Relaxed structures: Ag3Ga on amorphous Al2O3

The learned potential PET-MAD made the oxide and the electrode by melting and quenching. DFT then relaxed the atoms toward forces of 0.1 eV/Å.

A periodic stack of oxide and electrode (Ag52Al58Ga17O87), relaxed in r2SCAN:
214
Lattice="10.5 0 0 0 10.5 0 0 0 28.5422" pbc="T T T"
O 8.738 2.476 0.063
O 0.628 6.726 0.236
Al 1.359 3.068 0.32
O 6.224 6.825 0.329
O 8.669 8.396 0.255
O 8.855 5.878 0.423
Al 8.363 10.227 0.436
O 3.172 2.542 0.606
Al 4.557 1.433 0.824
O 1.739 9.562 0.874
O 10.465 4.012 1.077
Al 4.984 5.819 1.107
O 4.043 10.239 1.077
O 0.707 1.529 1.209
Al 7.316 7.848 1.246
O 3.389 6.51 1.317
O 6.89 9.498 1.479
Al 10.307 5.733 1.625
Al 9.196 2.48 1.829
O 8.524 0.769 1.899
O 5.831 1.553 2.002
Al 2.722 9.79 2.342
O 7.84 3.585 2.422
O 5.71 5.109 2.494
Al 6.924 0.211 2.753
O 1.037 6.375 2.775
Al 0.692 1.068 2.903
Al 2.719 6.684 2.922
O 7.274 7.142 2.856
Al 7.575 5.286 3.067
Al 6.466 2.731 3.17
O 9.315 5.685 3.209
O 2.445 0.744 3.33
O 10.272 2.502 3.371
O 0.037 10.085 3.41
O 2.841 8.382 3.48
O 3.239 5.3 3.843
O 5.998 9.577 4.011
O 7.227 1.404 4.11
O 5.077 3.183 4.105
Al 5.029 4.996 4.231
Al 0.078 6.319 4.285
Al 6.492 7.867 4.254
O 6.987 4.834 4.689
O 5.198 6.765 4.722
Al 0.088 3.173 5
Al 0.002 9.616 5.042
O 0.435 7.859 5.089
Al 2.493 1.003 5.15
O 0.727 4.895 5.172
Al 2.373 8.4 5.347
O 1.584 2.417 5.428
Al 2.528 5.024 5.491
Al 5.247 10.184 5.574
O 4.202 1.137 5.655
O 7.497 7.913 5.696
O 1.667 10.011 5.66
Al 7.825 1.422 5.78
Al 4.92 2.795 5.839
O 9.016 2.887 5.8
O 9.135 10.39 5.897
O 2.756 6.755 6.037
O 4.115 8.883 5.976
O 4.068 4.339 6.056
Al 7.718 4.112 6.163
Al 4.49 7.155 6.335
O 6.595 2.733 6.429
O 6.702 0.063 6.505
Al 7.955 9.337 6.681
O 8.169 5.392 7.196
Al 7.314 6.87 7.283
O 5.608 6.824 7.564
O 8.106 8.278 8.053
Ga 3.528 3.366 9.075
Ag 10.156 0.746 9.235
Ag 2.301 5.806 9.238
Ag 0.987 8.788 9.156
Ag 2.538 0.813 9.28
Ag 0.875 3.369 9.308
Ag 9.916 5.934 9.487
Ag 3.752 8.488 9.505
Ga 8.883 8.834 9.755
Ag 5.084 5.66 10.109
Ag 5.625 2.85 10.504
Ag 7.479 0.522 10.562
Ga 4.766 0.31 10.735
Ga 9.287 2.521 11.042
Ag 6.32 8.392 10.996
Ag 7.684 4.825 11.052
Ag 1.14 7.099 11.345
Ag 1.505 2.092 11.705
Ag 2.416 9.704 11.673
Ag 2.915 4.602 11.926
Ga 3.841 7.286 11.867
Ag 8.817 7.415 12.037
Ag 10.068 10.466 12.004
Ag 10.447 4.573 12.123
Ag 7.241 2.269 12.803
Ag 4.126 1.832 12.892
Ag 5.519 4.442 12.973
Ag 4.83 9.502 13.26
Ag 7.696 9.971 13.348
Ga 0.427 8.521 13.44
Ga 6.532 7.184 13.53
Ag 8.198 5.091 13.834
Ga 1.327 6.093 13.815
Ag 9.775 1.959 13.949
Ag 1.782 0.499 13.98
Ga 2.034 3.256 14.068
Ga 4.143 6.364 14.223
Ga 5.937 0.973 14.808
Ag 8.752 7.905 14.92
Ag 2.614 8.345 14.873
Ag 0.006 4.281 15.366
Ag 4.381 2.941 15.584
Ag 7.626 2.964 15.67
Ag 5.974 5.266 15.775
Ga 6.179 8.954 15.774
Ag 0.335 9.674 15.89
Ag 3.643 0.137 16.056
Ag 8.317 0.268 16.069
Ag 2.694 5.074 16.092
Ag 1.249 1.92 16.373
Ga 8.517 5.563 16.475
Ag 0.48 6.866 16.453
Ag 4.28 7.384 16.892
Ag 5.999 1.375 17.451
Ga 9.082 8.548 17.532
Ag 2.072 8.909 17.923
Ga 4.539 4.911 18.009
Ag 6.86 7.097 17.981
Ag 9.865 3.449 18.185
Ag 7.091 4.141 18.311
Ag 10.302 0.502 18.384
Ga 4.72 9.568 18.442
Ag 2.175 3.552 18.501
Ag 2.674 0.914 18.687
Ag 2.107 6.282 18.689
Ag 9.55 6.225 18.872
Ag 7.284 9.813 19.006
Ga 8.039 1.782 19.185
Ag 4.789 2.841 19.472
O 2.197 6.072 21.104
O 9.755 7.389 21.127
O 5.588 1.842 21.352
O 7.897 4.422 21.548
O 4.987 4.521 21.544
Al 0.748 6.783 21.769
O 6.811 7.087 21.785
Al 6.514 5.386 21.86
Al 6.573 0.51 21.959
Al 3.542 5.447 22.002
Al 8.419 7.976 22.051
O 7.399 9.435 22.157
Al 5.769 3.031 22.643
Al 9.193 4.369 22.62
O 0.158 5.286 22.745
Al 5.792 8.345 22.663
O 5.067 10.004 22.748
O 4.185 7.02 22.801
O 1.296 7.844 23.113
O 7.128 1.733 23.247
O 2.838 4.484 23.405
O 6.224 4.804 23.621
O 8.992 7.644 23.78
O 4.634 2.357 23.904
Al 4.353 0.506 23.96
Al 2.815 7.308 24.011
O 9.137 3.524 24.061
Al 1.216 4.885 24.127
O 6.306 7.819 24.281
O 2.673 0.958 24.409
Al 2.937 2.899 24.475
Al 8.122 2.255 24.594
Al 5.72 6.155 24.632
Al 0.12 7.714 24.639
O 1.24 3.295 24.868
O 1.411 6.408 25.003
O 3.15 8.823 24.962
Al 7.905 7.692 25.246
O 0.352 9.481 25.23
O 4.141 6.464 25.335
Al 2.004 10.136 25.392
O 5.26 0.468 25.499
O 9.424 1.406 25.519
O 7.824 9.415 25.837
Al 5.238 2.209 25.867
O 6.957 2.525 25.902
Al 0.033 2.807 26.078
O 3.774 3.19 26.057
O 6.877 6.326 26.055
Al 9.435 10.228 26.109
O 9.508 7.409 26.21
Al 4.037 7.921 26.255
Al 6.307 10.036 26.6
O 9.875 4.249 26.728
O 2.299 10.366 27.114
O 4.994 9.02 27.21
O 0.99 2.083 27.392
Al 6.444 5.609 27.572
O 2.916 7.686 27.579
Al 7.167 2.348 27.745
O 7.192 0.493 27.789
O 5.27 2.196 27.832
Al 3.751 3.611 27.784
O 9.862 10.341 27.816
O 7.248 4.16 27.891
Al 9.639 7.189 27.951
O 2.225 4.555 28.104
O 4.804 5.007 28.074
Al 9.029 4.214 28.212
Al 0.959 0.431 28.314
Al 3.203 9.35 28.274
Al 2.263 6.286 28.411

A periodic stack of oxide and electrode (Ag52Al58Ga17O87), relaxed in r2SCAN:
214
Lattice="10.5 0 0 0 10.5 0 0 0 27.7961" pbc="T T T"
O 9.821 1.186 0.015
O 2.221 1.924 0.306
O 7.061 2.737 0.253
O 6.712 7.808 0.542
Al 8.16 1.451 0.807
O 2.083 9.933 0.809
Al 2.024 8.088 0.928
Al 0.211 10.13 0.987
O 5.01 3.854 1.062
Al 6.794 4.426 1.129
O 3.95 8.108 1.103
O 0.114 3.394 1.185
Al 1.28 4.896 1.31
Al 2.298 0.962 1.745
O 0.341 8.474 1.743
O 2.04 6.543 1.84
O 10.185 5.599 1.973
O 6.426 5.842 2.271
Al 7.034 7.478 2.305
O 8.478 0.939 2.4
Al 9.529 4.026 2.398
O 0.694 0.711 2.458
Al 4.02 3.505 2.479
O 7.797 3.912 2.478
O 2.474 4.286 2.523
O 3.574 1.737 2.803
Al 10.353 7.143 2.772
Al 4.226 8.232 2.849
O 8.608 7.578 3.126
O 5.947 8.635 3.118
Al 9.818 1.263 3.433
Al 2.407 5.772 3.579
O 3.479 9.609 3.72
O 9.889 3.018 3.804
Al 6.79 4.817 3.845
O 4.985 4.076 3.872
O 3.865 6.823 3.903
O 0.957 6.667 4.13
Al 4.039 0.77 4.198
O 5.78 0.668 4.624
O 8.868 5.43 4.647
Al 6.201 9.438 4.727
O 6.603 6.439 4.798
Al 8.302 7.115 4.917
O 9.683 0.515 5.014
O 7.265 3.476 5.051
O 2.438 4.432 5.053
Al 9.023 3.805 5.173
Al 4.983 6.828 5.37
O 7.693 8.916 5.372
Al 4.134 4.115 5.5
Al 3.215 9.257 5.604
O 3.182 0.546 5.75
Al 6.446 2.05 5.71
O 4.911 8.593 5.685
O 9.768 7.822 5.773
Al 0.844 7.037 5.873
Al 9.285 9.504 5.906
O 4.779 2.586 6.159
O 2.047 8.22 6.185
O 10.138 3.076 6.374
Al 1.281 3.992 6.404
O 4.568 5.522 6.384
Al 9.424 1.438 6.678
O 7.69 1.453 6.715
O 0.759 5.588 6.826
Al 3.583 1.618 7.208
O 2.325 2.902 7.311
O 9.858 10.349 7.337
Ag 7.892 5.919 8.324
Ag 6.496 8.38 8.546
Ag 5.038 5.557 8.642
Ag 0.1 6.146 8.94
Ag 4.219 10.096 8.852
Ga 10.181 10.415 9.251
Ga 2.25 3.229 9.424
Ag 7.371 0.667 9.495
Ag 1.64 8.564 9.586
Ag 4.686 2.092 9.717
Ag 7.148 3.539 9.708
Ag 10.023 2.425 9.878
Ga 4.274 7.755 10.011
Ag 2.627 5.751 10.119
Ag 8.905 8.303 10.091
Ag 2.056 0.735 10.572
Ag 6.69 6.396 10.726
Ga 9.102 4.972 10.806
Ag 6.166 9.213 11.247
Ag 4.762 4.343 11.286
Ga 0.815 4.152 11.591
Ag 0.446 6.867 11.666
Ag 8.504 0.101 12.1
Ag 6.4 2.069 12.058
Ga 0.377 9.488 12.074
Ag 2.844 8.475 12.179
Ga 0.19 1.692 12.487
Ag 4.305 0.329 12.656
Ag 2.82 2.661 12.659
Ag 7.458 4.752 12.808
Ag 8.324 7.561 12.81
Ag 5.167 6.994 12.993
Ag 2.638 5.447 13.054
Ag 10.056 5.193 13.853
Ag 8.537 2.464 13.965
Ag 5.055 4.168 13.982
Ag 6.604 9.484 13.973
Ag 1.846 0.203 14.144
Ag 0.217 7.987 14.328
Ga 6.089 1.433 14.704
Ag 3.021 7.572 14.792
Ag 0.685 2.685 15.002
Ag 9.387 10.459 14.987
Ag 3.524 2.311 15.422
Ga 7.395 5.491 15.377
Ag 4.262 10.033 15.509
Ga 8.197 7.878 15.564
Ga 1.669 5.199 15.754
Ag 5.584 7.435 15.888
Ga 6.316 3.384 16.193
Ga 1.555 9.241 16.278
Ag 9.675 4.558 16.522
Ag 4.142 5.002 16.498
Ag 6.911 10.105 16.733
Ag 8.463 1.876 16.888
Ga 0.384 7 17.028
Ag 0.597 0.97 17.378
Ga 2.969 7.123 17.428
Ag 2.083 3.328 17.614
Ag 9.479 9.199 17.614
Ag 3.367 0.895 17.907
Ga 7.587 4.096 18.323
Ag 8.673 6.465 18.32
Ag 4.703 8.939 18.251
Ag 5.016 3.237 18.527
Ag 5.816 6.199 18.534
Ag 10.071 3.164 18.81
Ga 7.176 8.485 18.835
Ag 1.858 9.172 18.8
Al 3.239 0.816 20.564
O 4.602 2.125 20.686
O 7.638 8.808 20.773
O 7.486 1.192 20.889
O 2.08 10.033 20.951
O 9.994 3.651 21.1
O 4.619 4.738 21.138
O 9.904 0.936 21.243
O 2.22 2.265 21.266
Al 8.833 2.359 21.346
Al 8.531 10.207 21.421
Al 5.833 1.19 21.505
O 4.686 10.306 21.459
Al 3.654 3.372 21.59
Al 7.289 7.432 21.799
Al 0.654 10.347 21.814
Al 1.016 3.409 21.893
O 5.464 7.482 21.902
O 9.962 9.076 22.108
O 2.205 4.669 22.219
O 7.217 5.612 22.166
Al 5.408 5.734 22.215
Al 4.575 8.907 22.481
O 8.309 2.87 23.018
O 6.036 1.739 23.143
O 8.127 10.411 23.158
O 3.893 3.203 23.436
Al 8.131 4.621 23.357
O 7.902 7.773 23.41
O 1.002 0.244 23.551
O 0.614 3.034 23.623
O 3.154 8.844 23.6
Al 3.155 4.78 23.685
Al 9.193 8.988 23.74
O 4.703 5.686 23.895
Al 7.651 1.404 24.021
O 5.526 9.241 23.976
O 9.548 5.244 24.226
Al 1.661 9.339 24.388
Al 0.355 1.559 24.532
Al 5.011 2.268 24.507
O 0.202 8.402 24.688
Al 6.855 8.389 24.698
Al 0.456 4.373 24.758
O 7.227 4.702 24.914
O 2.026 5.242 24.975
Al 4.103 9.694 25.01
O 3.944 0.98 25.083
O 9.237 1.143 25.104
O 6.515 1.402 25.466
Al 5.586 5.379 25.474
O 8.227 9.186 25.456
O 6.462 7.057 25.812
O 1.351 1.853 25.919
O 5.007 3.653 25.898
O 2.481 9.771 25.892
Al 8.706 4.937 25.992
O 10.091 3.823 26.245
Al 0.043 7.878 26.385
Al 8.963 0.009 26.502
O 9.265 6.673 26.542
O 5.14 9.267 26.485
Al 2.822 0.999 26.598
Al 2.544 5.839 26.618
O 4.277 6.305 26.68
Al 5.988 0.323 26.771
Al 7.649 6.967 27.139
O 1.604 7.324 27.064
O 10.125 9.345 27.232
Al 0.651 2.718 27.424
Al 5.355 2.837 27.444
O 4.652 1.232 27.513
O 1.862 4.543 27.507
O 7.493 5.229 27.471
Al 5.026 7.784 27.498
O 7.511 0.12 27.601

A periodic stack of oxide and electrode (Ag52Al58Ga17O87), relaxed in r2SCAN:
214
Lattice="10.5 0 0 0 10.5 0 0 0 28.3845" pbc="T T T"
O 8.654 8.516 0.156
O 6.388 0.247 0.382
O 0.9 0.928 0.374
O 6.037 7.616 0.483
O 8.565 2.108 0.58
Al 6.765 6.055 0.673
Al 6.968 9.064 0.719
Al 9.715 7.279 0.884
Al 10.098 1.662 1.281
Al 3.721 6.225 1.31
Al 2.401 1.565 1.372
O 5.266 5.188 1.376
Al 2.22 8.885 1.574
O 8.26 6.443 1.701
Al 7.405 1.083 1.82
O 0.733 7.804 1.806
O 3.39 2.933 2.021
O 6.291 2.376 2.236
O 3.532 7.823 2.25
O 2.539 0.005 2.327
Al 5.066 3.568 2.301
O 7.3 9.746 2.346
O 2.475 5.402 2.357
O 0.907 2.279 2.461
O 9.183 1.016 2.667
Al 1.294 6.534 3.064
O 10.268 5.677 3.236
Al 8.543 6.12 3.392
Al 2.666 3.768 3.452
Al 10.417 1.501 3.808
O 4.437 4.281 3.855
Al 7.266 9.152 3.995
Al 2.614 0.401 4.069
Al 3.915 7.997 4.053
O 8.114 4.58 4.172
O 8.424 7.697 4.206
O 5.8 8.146 4.242
O 1.933 7.534 4.369
O 3.054 2.062 4.456
O 0.908 0.262 4.642
O 1.546 4.49 4.717
Al 10.161 4.578 4.68
O 3.66 9.658 4.711
O 10.074 2.784 4.903
O 7.496 0.056 5.002
O 4.155 6.75 5.341
Al 4.544 5.065 5.412
O 5.924 2.576 5.61
Al 7.196 3.951 5.574
Al 4.147 2.314 5.873
O 9.665 5.782 5.874
Al 5.838 7.333 5.884
Al 8.977 7.377 5.915
O 6.197 5.407 5.95
Al 1.517 7.578 6.12
Al 7.092 1.25 6.199
O 10.372 8.405 6.196
Al 0.573 10.036 6.29
O 3.594 3.95 6.419
Al 1.874 4.523 6.521
Al 3.793 9.76 6.542
O 8.165 2.759 6.587
O 7.424 7.869 6.622
Al 9.946 2.456 6.685
O 2.115 9.19 6.767
O 3.941 0.932 6.856
O 1.902 6.179 7.039
O 5.094 8.651 6.985
O 10.224 0.788 7.092
O 0.681 3.517 7.259
O 6.79 0.357 7.651
Al 6.671 9.127 7.76
Ag 2.479 6.049 9.273
Ag 5.553 1.456 9.393
Ag 10.132 0.685 9.487
Ag 8.061 2.923 9.491
Ag 0.349 3.768 9.636
Ag 8.686 5.753 9.711
Ag 10.026 8.263 9.692
Ga 7.419 8.088 9.882
Ag 3.14 3.218 10.025
Ag 5.053 6.898 10.193
Ag 5.765 4.167 10.435
Ag 3.082 0.534 11.006
Ag 5.596 9.521 11.182
Ag 0.524 6.16 11.284
Ag 2.779 8.212 11.268
Ag 8.111 0.952 11.482
Ga 0.565 9.735 11.556
Ag 0.545 1.989 11.775
Ag 3.24 5.444 11.818
Ag 9.045 3.947 11.883
Ag 5.439 1.758 12.1
Ag 7.115 6.241 12.06
Ag 8.418 8.76 12.18
Ag 2.959 2.841 12.848
Ga 5.406 4.291 13.203
Ga 1.12 4.841 13.478
Ag 4.808 7.065 13.537
Ga 4.059 9.552 13.45
Ag 1.744 0.209 13.702
Ag 9.649 6.565 13.733
Ga 7.223 2.581 13.909
Ag 6.66 10.418 13.862
Ag 9.428 1.208 14.024
Ag 1.986 7.583 13.952
Ga 10.093 9.197 14.056
Ga 9.502 3.858 14.518
Ga 7.411 5.205 14.641
Ag 7.335 7.773 14.668
Ag 3.362 4.86 14.809
Ag 4.186 1.299 14.895
Ag 1.264 2.561 15.073
Ag 5.673 3.559 15.932
Ga 5.431 8.95 15.951
Ag 2.814 9.591 16.03
Ag 8.316 9.911 16.105
Ga 5.534 6.248 16.222
Ag 0.258 7.914 16.188
Ag 0.697 5.074 16.269
Ag 0.38 0.297 16.53
Ga 6.298 1.044 16.551
Ag 2.893 6.858 16.649
Ag 8.737 2.232 16.7
Ga 3.165 3.057 16.772
Ag 8.556 6.3 17.027
Ga 4.526 10.225 18.04
Ag 7.05 3.925 18.318
Ag 4.449 4.977 18.32
Ag 2.283 1.109 18.402
Ag 9.65 9.032 18.489
Ag 4.867 2.234 18.606
Ag 4.747 7.735 18.606
Ag 9.683 4.174 18.655
Ag 0.402 6.565 18.729
Ag 2.066 8.826 18.703
Ga 10.302 1.712 18.812
Ag 7.02 9.205 18.892
Ag 1.939 3.899 19.072
Ga 6.811 6.233 19.444
Ga 2.711 6.406 19.716
O 9.349 1.183 20.429
Al 8.637 10 20.877
Al 8.282 2.204 21.421
O 10.354 9.354 21.383
O 6.927 6.143 21.452
O 7.019 3.486 21.641
O 3.233 6.673 21.635
O 2.799 10.041 21.686
O 4.927 1.393 21.77
O 7.508 0.634 21.891
O 1.401 1.72 21.906
O 5.345 8.881 21.866
O 9.639 6.134 22.002
Al 1.095 10.409 22.003
Al 3.189 1.539 22.141
O 3.688 3.577 22.052
Al 8.207 4.965 22.134
Al 3.573 8.446 22.058
Al 5.406 3.071 22.211
O 9.396 3.396 22.165
Al 6.652 7.695 22.228
Al 9.795 7.879 22.237
O 8.16 8.58 22.166
Al 5.915 0.038 22.363
Al 2.951 5.148 22.585
Al 0.541 3.088 22.717
O 1.24 4.729 22.967
Al 10.343 5.786 23.744
O 0.289 7.552 23.72
O 0.964 10.12 23.734
O 3.241 8.136 23.776
O 3.185 1.354 23.936
O 8.319 5.382 23.918
O 6.187 7.41 23.931
O 5.578 2.986 23.989
O 5.636 0.066 24.087
O 3.863 5.454 24.104
O 0.56 2.466 24.371
Al 1.591 8.535 24.601
Al 4.513 7.075 24.651
Al 1.664 0.889 24.762
Al 4.735 1.555 24.838
Al 4.891 4.277 25.033
Al 7.254 6.353 24.954
O 0.092 5.209 25.467
O 5.826 5.601 25.643
Al 5.72 9.632 25.643
O 2.228 9.794 25.825
O 3.989 3.028 25.861
Al 0.374 3.393 25.902
O 1.922 7.255 25.952
O 4.592 8.238 26.047
O 8.492 6.94 26.103
O 7.273 9.351 26.243
O 4.934 0.565 26.335
O 1.465 1.624 26.417
O 10.257 9.55 26.648
Al 8.764 8.69 26.733
O 9.32 3.555 26.76
Al 9.232 5.441 26.842
Al 2.786 2.677 27.039
Al 3.041 8.24 26.957
O 1.72 4.103 27.052
Al 1.536 5.928 27.1
Al 1.173 10.365 27.264
O 6.289 2.725 27.438
Al 7.874 3.235 27.783
Al 5.351 1.346 27.853
O 7.758 5.043 27.961
O 10.432 6.218 27.981
O 2.976 6.584 28.102
O 3.547 1.688 28.291
O 2.324 9.238 28.253

A periodic stack of oxide and electrode (Ag52Al58Ga17O87), relaxed in r2SCAN:
214
Lattice="10.5 0 0 0 10.5 0 0 0 27.9093" pbc="T T T"
O 7.902 2.93 0.139
O 8.858 5.543 0.153
O 8.171 0.188 0.277
Al 4.851 4.916 0.567
O 5.233 3.105 0.721
O 5.839 6.335 0.749
Al 7.623 6.781 0.722
O 3.129 5.084 1.046
O 4.539 0.458 1.149
O 3.713 8.27 1.162
Al 2.05 7.357 1.29
Al 2.888 9.923 1.33
Al 0.738 1.854 1.398
O 0.592 6.131 1.381
Al 6.844 2.97 1.566
O 7.009 8.313 1.672
O 1.554 3.284 1.883
Al 8.485 0.417 1.957
O 2.131 0.902 2.028
Al 5.29 7.827 1.969
O 1.419 8.919 2.027
O 6.97 1.32 2.409
O 9.816 1.55 2.423
O 8.32 6.423 2.411
O 6.62 4.271 2.64
Al 2.059 4.889 2.553
O 9.195 9.5 2.645
Al 5.369 0.556 2.708
Al 10.006 6.038 2.822
O 2.501 6.625 2.917
Al 8.188 8.124 3.047
Al 2.724 2.269 3.146
O 5.281 9.373 3.162
O 5.158 6.758 3.454
Al 0.41 8.961 3.548
O 3.24 3.951 3.576
O 4.332 1.548 3.739
O 0.531 4.926 3.723
Al 6.433 5.49 3.861
O 9.878 7.49 3.907
Al 10.319 1.418 4.115
O 1.476 1.939 4.381
Al 3.34 7.11 4.38
O 7.44 8.179 4.686
O 10.466 10.27 4.707
Al 5.834 8.966 4.817
O 1.799 8.353 4.865
O 8.999 2.025 5.105
O 7.867 5.542 5.058
Al 3.856 4.345 5.187
O 5.512 4.832 5.27
O 6.089 0.176 5.364
Al 1.003 5.022 5.433
O 4.279 8.318 5.428
O 2.726 5.71 5.459
Al 4.729 1.534 5.561
Al 8.788 7.07 5.631
Al 7.463 1.257 5.905
O 6.289 2.543 6.044
O 3.241 0.495 6.093
Al 1.984 1.95 6.131
O 3.556 2.878 6.081
O 10.496 6.245 6.144
Al 2.948 9.277 6.124
O 0.856 3.522 6.321
Al 6.997 4.288 6.255
Al 0.804 7.783 6.39
O 9.693 8.52 6.476
Al 9.918 10.265 6.47
Al 9.85 2.603 6.67
O 0.491 1.171 6.904
O 8.462 0.509 7.089
O 8.519 3.635 7.114
O 1.911 8.666 7.374
Ag 6.793 6.488 7.867
Ag 5.802 9.042 8.313
Ga 8.475 4.788 8.706
Ga 4.498 6.849 9.017
Ag 10.194 6.668 9.149
Ag 3.89 0.312 9.364
Ag 5.747 4.474 9.561
Ag 8.247 0.39 9.7
Ag 2.42 8.202 9.74
Ga 1.066 4.635 9.872
Ag 7.925 8.003 9.912
Ga 10.368 9.072 10.248
Ga 5.768 1.807 10.37
Ag 3.171 2.844 10.536
Ag 8.065 3.083 10.624
Ag 0.247 2.366 10.999
Ag 5.936 9.662 10.972
Ag 1.915 0.08 11.29
Ag 3.433 5.682 11.291
Ag 8.772 5.606 11.552
Ag 6.048 6.835 11.692
Ag 0.752 7.034 11.707
Ga 9.73 0.176 11.999
Ag 5.732 3.722 12.281
Ga 0.745 4.523 12.445
Ag 3.573 8.445 12.464
Ag 4.312 0.986 12.615
Ag 7.255 1.213 12.619
Ag 8.525 8.229 12.703
Ag 3.013 3.446 13.393
Ag 8.98 3.332 13.47
Ag 0.849 9.018 13.636
Ag 0.973 1.417 13.683
Ag 5.974 9.309 13.666
Ga 4.728 5.617 13.761
Ag 7.385 5.73 13.967
Ag 2.249 6.321 13.953
Ag 8.866 10.472 14.533
Ag 9.994 6.683 14.645
Ag 3.299 10.236 14.938
Ag 0.71 4.108 15.037
Ga 4.738 2.284 15.141
Ag 4.466 7.666 15.368
Ag 7.298 2.244 15.492
Ag 7.607 8.049 15.551
Ga 2.235 2.12 15.904
Ga 5.953 4.612 15.889
Ga 1.841 7.881 16.011
Ga 9.909 2.217 16.247
Ag 3.287 4.711 16.221
Ag 5.866 10.264 16.244
Ag 0.774 10.364 16.213
Ag 8.729 4.708 16.298
Ag 8.565 0.208 17.332
Ag 9.903 8.151 17.273
Ag 0.833 5.685 17.392
Ag 3.393 0.772 17.878
Ag 3.664 6.814 18.001
Ag 4.902 3.092 18.088
Ga 1.976 3.444 18.246
Ag 7.842 2.791 18.338
Ga 6.478 5.219 18.289
Ag 7.218 8.528 18.329
Ag 1.884 8.958 18.419
Ag 0.475 1.254 18.64
Ga 8.864 6.181 18.556
Ag 6.107 0.644 18.881
Ga 4.426 9.136 19.153
Ag 5.658 6.981 19.974
O 9.455 5.869 20.406
O 0.171 0.504 20.908
O 3.048 0.097 21.422
Al 10.26 7.137 21.37
O 1.27 8.126 21.402
Al 1.397 9.927 21.442
O 7.882 1.627 21.491
Al 9.071 4.589 21.549
Al 9.568 1.504 21.76
O 10.214 3.241 21.754
O 4.996 2.766 21.921
O 7.377 4.3 21.858
Al 3.612 1.62 22.023
O 9.077 8.114 22.124
Al 6.739 2.681 22.192
O 0.89 5.799 22.162
O 2.625 3.099 22.349
O 6.297 7.125 22.269
Al 1.154 4.023 22.484
Al 2.16 7.038 22.674
O 3.444 5.704 22.796
Al 4.157 4.068 22.939
O 3.621 8.136 22.864
Al 7.576 8.297 22.941
O 9.057 5.479 23.136
Al 7.26 5.718 23.125
Al 4.803 6.833 23.318
O 1.479 10.079 23.266
O 9.522 0.946 23.516
Al 3.242 9.751 23.458
O 7.029 9.806 23.475
O 4.08 0.813 23.613
O 5.685 5.018 23.579
O 6.676 2.042 23.955
Al 7.832 0.666 24.097
O 0.8 4.285 24.187
Al 10.425 5.885 24.235
O 1.196 7.226 24.323
Al 0.431 0.369 24.396
O 7.529 7.154 24.351
O 4.309 3.405 24.641
Al 5.044 1.818 24.683
O 4.966 6.758 25.142
O 3.178 9.145 25.2
O 1.119 1.777 25.285
Al 5.153 4.921 25.391
Al 0.391 3.394 25.622
Al 1.599 8.318 25.747
O 8.121 0.409 25.843
O 9.75 5.69 25.837
O 0.65 9.857 25.841
Al 6.596 7.212 25.853
O 9.199 3.045 25.985
O 6.795 5.181 26.151
O 4.875 1.033 26.286
Al 4.258 9.784 26.429
O 5.84 9.028 26.468
Al 8.357 4.501 26.713
Al 1.508 0.821 26.772
O 4.151 4.673 26.835
O 1.027 4.367 27.011
Al 7.489 9.58 26.974
Al 8.777 1.62 27.121
O 7.838 7.811 27.092
O 1.389 7.332 27.262
O 2.748 10.18 27.447
O 2.723 2.276 27.458
Al 0.097 5.944 27.459
Al 2.625 4.051 27.573
O 0.094 1.397 27.741
Al 4.363 1.75 27.857
